Relaxed crystal structures

Sr2ScNbO6 (I4/m), relaxed in r2SCAN:
{"group": "I4/m", "cell": {"a": 5.664, "c": 8.16}, "sites": [["Sr", "4d", 0, 0.5, 0.25], ["Sc", "2a", 0, 0, 0], ["Nb", "2b", 0, 0, 0.5], ["O", "4e", 0, 0, 0.2561], ["O", "8h", 0.2088, 0.3046, 0]]}

Sr2ZrTiO6 (I4/m), relaxed in r2SCAN:
{"group": "I4/m", "cell": {"a": 5.642, "c": 8.106}, "sites": [["Sr", "4d", 0, 0.5, 0.25], ["Zr", "2a", 0, 0, 0], ["Ti", "2b", 0, 0, 0.5], ["O", "4e", 0, 0, 0.2571], ["O", "8h", 0.2147, 0.3006, 0]]}

Sr2HfTiO6 (I4/m), relaxed in r2SCAN:
{"group": "I4/m", "cell": {"a": 5.626, "c": 8.073}, "sites": [["Sr", "4d", 0, 0.5, 0.25], ["Hf", "2a", 0, 0, 0], ["Ti", "2b", 0, 0, 0.5], ["O", "4e", 0, 0, 0.2562], ["O", "8h", 0.2157, 0.2977, 0]]}

Sr2HfZrO6 (P21/c), no spin, relaxed in r2SCAN:
{"group": "P2_1/n", "cell": {"a": 5.78, "b": 5.818, "c": 8.188, "beta": 90.02}, "sites": [["Sr", "4e", 0.0061, 0.529, 0.25], ["Hf", "2a", 0, 0, 0], ["Zr", "2d", 0, 0, 0.5], ["O", "4e", -0.0718, -0.0172, 0.249], ["O", "4e", 0.2144, 0.2835, 0.0378], ["O", "4e", 0.2164, 0.2852, 0.4622]]}

Sr2MgUO6 (I4/m), relaxed in r2SCAN:
{"group": "I4/m", "cell": {"a": 5.751, "c": 8.32}, "sites": [["Sr", "4d", 0, 0.5, 0.25], ["Mg", "2a", 0, 0, 0], ["U", "2b", 0, 0, 0.5], ["O", "4e", 0, 0, 0.2496], ["O", "8h", 0.1949, 0.3083, 0]]}

Sr2AlPaO6 (I4/m), relaxed in r2SCAN:
{"group": "I4/m", "cell": {"a": 5.702, "c": 8.185}, "sites": [["Sr", "4d", 0, 0.5, 0.25], ["Al", "2a", 0, 0, 0], ["Pa", "2b", 0, 0, 0.5], ["O", "4e", 0, 0, 0.2355], ["O", "8h", 0.1915, 0.2795, 0]]}

Sr2ScPaO6 (I4/m), relaxed in r2SCAN:
{"group": "I4/m", "cell": {"a": 5.861, "c": 8.512}, "sites": [["Sr", "4d", 0, 0.5, 0.25], ["Sc", "2a", 0, 0, 0], ["Pa", "2b", 0, 0, 0.5], ["O", "4e", 0, 0, 0.2459], ["O", "8h", 0.1813, 0.3121, 0]]}

Sr2ScPaO6 (Fm-3m), no spin, relaxed in r2SCAN:
{"group": "Fm-3m", "cell": {"a": 8.448}, "sites": [["Sr", "8c", 0.25, 0.25, 0.25], ["Sc", "4a", 0, 0, 0], ["Pa", "4b", 0.5, 0.5, 0.5], ["O", "24e", 0.2456, 0, 0]]}

Sr2ScPaO6 (P21/c), no spin, relaxed in r2SCAN:
{"group": "P2_1/n", "cell": {"a": 5.87, "b": 5.95, "c": 8.335, "beta": 90.26}, "sites": [["Sr", "4e", 0.0099, 0.5385, 0.2493], ["Sc", "2a", 0, 0, 0], ["Pa", "2d", 0, 0, 0.5], ["O", "4e", -0.0869, -0.0268, 0.2467], ["O", "4e", 0.2055, 0.2881, 0.0456], ["O", "4e", 0.213, 0.2928, 0.4531]]}
